Relaxed surfaces of Cu8As3Se (Pmma)

Miller indices refer to the conventional cell with roughly a = 5.4 Å, b = 5.4 Å, c = 11.8 Å. A slab's termination, or an adsorbate's site, needn't be the most stable one. Unless it was free, the lattice is the bulk crystal's, which may come from another functional.

A (001) slab (6 As, 16 Cu and 2 Se atoms), relaxed in RPBE:
24
Lattice="5.5115 0 0 0 5.4914 0 0 0 23.7592" pbc="T T F"
Se 1.378 0 6.972
As 4.134 2.746 7.054
Cu 4.134 0 7.175
Cu 1.378 2.746 7.195
Cu 2.789 1.397 8.899
Cu 5.479 1.397 8.899
Cu 2.789 4.095 8.899
Cu 5.479 4.095 8.899
As 4.134 0 10.585
As 1.378 2.746 10.555
Cu 1.378 0 10.675
Cu 4.134 2.746 10.747
Cu 1.378 2.746 13.012
Cu 4.134 0 13.084
As 1.378 0 13.174
As 4.134 2.746 13.205
Cu 0.033 1.397 14.861
Cu 2.723 1.397 14.861
Cu 0.033 4.095 14.861
Cu 2.723 4.095 14.861
Cu 1.378 0 16.585
Cu 4.134 2.746 16.564
As 1.378 2.746 16.705
Se 4.134 0 16.788

A (001) slab with H added as an adsorbate (12 As, 32 Cu, 1 H and 4 Se atoms), relaxed in RPBE with the first 24 atoms held:
49
Lattice="5.5115 5.4914 0 -5.5115 5.4914 0 0 0 23.7592" pbc="T T F"
Se -4.134 5.491 5.722
Se 1.378 5.491 5.722
As -1.378 2.746 5.804
As -1.378 8.237 5.804
Cu 1.378 2.746 5.945
Cu -1.378 5.491 5.925
Cu 4.134 5.491 5.925
Cu 1.378 8.237 5.945
Cu -0.033 1.397 7.649
Cu -2.723 4.095 7.649
Cu -0.033 4.095 7.649
Cu 2.789 4.095 7.649
Cu -2.723 6.888 7.649
Cu -0.033 6.888 7.649
Cu 2.789 6.888 7.649
Cu -0.033 9.586 7.649
As 1.378 2.746 9.305
As -1.378 5.491 9.335
As 4.134 5.491 9.335
As 1.378 8.237 9.305
Cu -4.134 5.491 9.425
Cu 1.378 5.491 9.425
Cu -1.378 2.746 9.497
Cu -1.378 8.237 9.497
Cu 1.415 3.149 11.673
Cu -1.364 5.608 11.842
Cu 3.908 5.702 11.827
Cu 1.378 8.395 11.808
As -3.916 5.516 11.893
As 1.203 5.732 11.95
As -1.338 8.535 11.929
As -1.388 2.699 11.958
Cu 0.259 1.533 13.402
Cu -2.697 7.17 13.439
Cu -0.063 9.989 13.468
Cu -2.584 4.059 13.628
Cu -0.006 4.099 13.638
Cu 2.576 4.363 13.612
Cu -0.123 7.011 13.694
Cu 2.546 6.986 13.83
Cu -3.81 5.59 15.146
As 1.042 8.575 15.266
Cu -1.448 8.732 15.253
As 1.547 2.541 15.428
Cu -1.036 2.355 15.458
Cu 0.985 5.491 15.545
Se -1.339 4.793 15.794
Se 3.373 5.652 15.87
H 1.345 8.369 16.762

A (001) slab with H added as an adsorbate (12 As, 32 Cu, 1 H and 4 Se atoms), relaxed in RPBE with the first 24 atoms held:
49
Lattice="5.5115 5.4914 0 -5.5115 5.4914 0 0 0 23.7592" pbc="T T F"
Se -4.134 5.491 5.722
Se 1.378 5.491 5.722
As -1.378 2.746 5.804
As -1.378 8.237 5.804
Cu 1.378 2.746 5.945
Cu -1.378 5.491 5.925
Cu 4.134 5.491 5.925
Cu 1.378 8.237 5.945
Cu -0.033 1.397 7.649
Cu -2.723 4.095 7.649
Cu -0.033 4.095 7.649
Cu 2.789 4.095 7.649
Cu -2.723 6.888 7.649
Cu -0.033 6.888 7.649
Cu 2.789 6.888 7.649
Cu -0.033 9.586 7.649
As 1.378 2.746 9.305
As -1.378 5.491 9.335
As 4.134 5.491 9.335
As 1.378 8.237 9.305
Cu -4.134 5.491 9.425
Cu 1.378 5.491 9.425
Cu -1.378 2.746 9.497
Cu -1.378 8.237 9.497
Cu 1.378 2.614 11.745
Cu -1.469 5.221 11.791
Cu 4.225 5.221 11.791
Cu 1.378 7.975 11.799
As 1.378 5.248 11.884
As -4.134 5.425 11.921
As -1.496 2.617 11.964
As -1.259 8.108 11.964
Cu -0.015 6.55 13.511
Cu 2.77 6.55 13.511
Cu -0.029 1.313 13.558
Cu -0.033 3.893 13.624
Cu 2.789 3.893 13.624
Cu -2.846 3.998 13.637
Cu -2.727 6.804 13.558
Cu 0.091 9.489 13.637
Cu -1.622 2.548 15.297
Cu -4.134 5.62 15.336
Cu -1.134 8.039 15.297
As 1.378 2.572 15.388
Cu 1.378 5.172 15.41
Se -0.971 5.566 15.632
Se 3.727 5.566 15.632
As 1.378 8.656 15.749
H -4.134 4.555 16.666

A (001) slab (12 As, 32 Cu and 4 Se atoms), relaxed in RPBE with the first 24 atoms held:
48
Lattice="5.5115 5.4914 0 -5.5115 5.4914 0 0 0 23.7592" pbc="T T F"
Se -4.134 5.491 5.722
Se 1.378 5.491 5.722
As -1.378 2.746 5.804
As -1.378 8.237 5.804
Cu 1.378 2.746 5.945
Cu -1.378 5.491 5.925
Cu 4.134 5.491 5.925
Cu 1.378 8.237 5.945
Cu -0.033 1.397 7.649
Cu -2.723 4.095 7.649
Cu -0.033 4.095 7.649
Cu 2.789 4.095 7.649
Cu -2.723 6.888 7.649
Cu -0.033 6.888 7.649
Cu 2.789 6.888 7.649
Cu -0.033 9.586 7.649
As 1.378 2.746 9.305
As -1.378 5.491 9.335
As 4.134 5.491 9.335
As 1.378 8.237 9.305
Cu -4.134 5.491 9.425
Cu 1.378 5.491 9.425
Cu -1.378 2.746 9.497
Cu -1.378 8.237 9.497
Cu 1.378 2.734 11.76
Cu -1.372 5.409 11.841
Cu 4.128 5.409 11.841
Cu 1.378 8.057 11.755
As -1.385 2.667 11.949
As -4.134 5.423 11.91
As 1.378 5.399 11.923
As -1.371 8.159 11.949
Cu 0.027 1.346 13.564
Cu -2.789 3.986 13.558
Cu -2.783 6.837 13.564
Cu 0.033 9.477 13.558
Cu 0.031 4.019 13.652
Cu 2.725 4.019 13.652
Cu 0.049 6.785 13.652
Cu 2.707 6.785 13.652
Cu -4.134 5.411 15.241
Cu -1.391 2.647 15.308
Cu -1.365 8.139 15.308
As 1.378 2.479 15.459
Cu 1.378 5.362 15.504
As 1.378 8.357 15.453
Se -1.054 5.429 15.625
Se 3.81 5.429 15.625

A (001) slab with CO added as an adsorbate (12 As, 1 C, 32 Cu, 1 O and 4 Se atoms), relaxed in RPBE with the first 24 atoms held:
50
Lattice="5.5115 5.4914 0 -5.5115 5.4914 0 0 0 23.7592" pbc="T T F"
Se -4.134 5.491 5.722
Se 1.378 5.491 5.722
As -1.378 2.746 5.804
As -1.378 8.237 5.804
Cu 1.378 2.746 5.945
Cu -1.378 5.491 5.925
Cu 4.134 5.491 5.925
Cu 1.378 8.237 5.945
Cu -0.033 1.397 7.649
Cu -2.723 4.095 7.649
Cu -0.033 4.095 7.649
Cu 2.789 4.095 7.649
Cu -2.723 6.888 7.649
Cu -0.033 6.888 7.649
Cu 2.789 6.888 7.649
Cu -0.033 9.586 7.649
As 1.378 2.746 9.305
As -1.378 5.491 9.335
As 4.134 5.491 9.335
As 1.378 8.237 9.305
Cu -4.134 5.491 9.425
Cu 1.378 5.491 9.425
Cu -1.378 2.746 9.497
Cu -1.378 8.237 9.497
Cu 1.732 2.608 11.719
Cu 1.529 8.096 11.735
As -1.342 2.474 11.92
As -3.838 5.443 11.864
As 1.284 5.384 11.899
Cu 4.268 5.418 11.898
Cu -1.277 5.528 11.868
As -1.224 8.37 11.979
Cu 0.055 3.864 13.441
Cu 0.364 1.254 13.495
Cu -2.578 4.006 13.567
Cu 2.648 6.672 13.561
Cu 0.074 6.969 13.646
Cu 0.362 9.61 13.564
Cu 2.699 4.049 13.651
Cu -2.567 6.908 13.776
Cu -1.276 2.298 15.138
As 1.16 2.688 15.389
Cu 1.071 5.276 15.389
As 1.64 8.327 15.361
Cu -1.077 8.658 15.445
Cu -3.627 5.383 15.564
Se 3.5 5.416 15.746
Se -1.155 6.251 15.817
C -4.207 5.507 17.358
O -4.455 5.52 18.479

A (001) slab (12 As, 32 Cu and 4 Se atoms), relaxed in RPBE with the first 24 atoms held:
48
Lattice="5.5115 5.4914 0 -5.5115 5.4914 0 0 0 23.7592" pbc="T T F"
Se -4.134 5.491 5.722
Se 1.378 5.491 5.722
As -1.378 2.746 5.804
As -1.378 8.237 5.804
Cu 1.378 2.746 5.945
Cu -1.378 5.491 5.925
Cu 4.134 5.491 5.925
Cu 1.378 8.237 5.945
Cu -0.033 1.397 7.649
Cu -2.723 4.095 7.649
Cu -0.033 4.095 7.649
Cu 2.789 4.095 7.649
Cu -2.723 6.888 7.649
Cu -0.033 6.888 7.649
Cu 2.789 6.888 7.649
Cu -0.033 9.586 7.649
As 1.378 2.746 9.305
As -1.378 5.491 9.335
As 4.134 5.491 9.335
As 1.378 8.237 9.305
Cu -4.134 5.491 9.425
Cu 1.378 5.491 9.425
Cu -1.378 2.746 9.497
Cu -1.378 8.237 9.497
Cu 1.717 2.68 11.72
Cu 1.502 7.982 11.729
As -3.772 5.478 11.848
As -1.334 2.428 11.899
As 1.272 5.357 11.944
Cu 4.194 5.4 11.904
Cu -1.238 5.479 11.884
As -1.189 8.391 11.974
Cu 0.329 1.242 13.449
Cu 0.037 3.809 13.492
Cu -2.574 3.884 13.469
Cu 0.373 9.625 13.5
Cu 2.615 6.659 13.634
Cu -2.501 7.022 13.636
Cu 2.661 4.063 13.744
Cu 0.09 6.987 13.738
Cu -1.326 2.251 15.199
Cu -3.601 5.494 15.237
As 1.097 2.532 15.442
As 1.633 8.554 15.438
Cu 0.95 5.145 15.479
Cu -0.987 8.711 15.468
Se 3.385 5.4 15.81
Se -1.236 6.277 15.817

A (001) slab with H added as an adsorbate (12 As, 32 Cu, 1 H and 4 Se atoms), relaxed in RPBE with the first 24 atoms held:
49
Lattice="5.5115 5.4914 0 -5.5115 5.4914 0 0 0 23.7592" pbc="T T F"
Se -4.134 5.491 5.722
Se 1.378 5.491 5.722
As -1.378 2.746 5.804
As -1.378 8.237 5.804
Cu 1.378 2.746 5.945
Cu -1.378 5.491 5.925
Cu 4.134 5.491 5.925
Cu 1.378 8.237 5.945
Cu -0.033 1.397 7.649
Cu -2.723 4.095 7.649
Cu -0.033 4.095 7.649
Cu 2.789 4.095 7.649
Cu -2.723 6.888 7.649
Cu -0.033 6.888 7.649
Cu 2.789 6.888 7.649
Cu -0.033 9.586 7.649
As 1.378 2.746 9.305
As -1.378 5.491 9.335
As 4.134 5.491 9.335
As 1.378 8.237 9.305
Cu -4.134 5.491 9.425
Cu 1.378 5.491 9.425
Cu -1.378 2.746 9.497
Cu -1.378 8.237 9.497
Cu 1.005 8.351 11.708
Cu 1.229 3.007 11.788
Cu -1.661 5.64 11.822
Cu 3.994 5.821 11.76
As -1.353 3.051 11.949
As -4.441 5.548 11.866
As 1.404 5.736 11.892
As -1.64 8.138 11.997
Cu -3.058 4.223 13.501
Cu 2.662 4.311 13.532
Cu -0.024 4.532 13.519
Cu 2.71 7.195 13.496
Cu -0.311 9.658 13.481
Cu -0.157 1.536 13.629
Cu -3.165 6.863 13.575
Cu 0.065 7.115 13.776
Cu -1.221 3.187 15.292
Cu -4.631 5.164 15.376
Cu 1.761 5.897 15.464
Cu -1.894 7.721 15.518
As 1.894 8.398 15.56
As 1.106 2.152 15.741
Se 3.869 4.62 15.688
Se -0.62 5.592 15.765
H -4.614 6.295 16.664
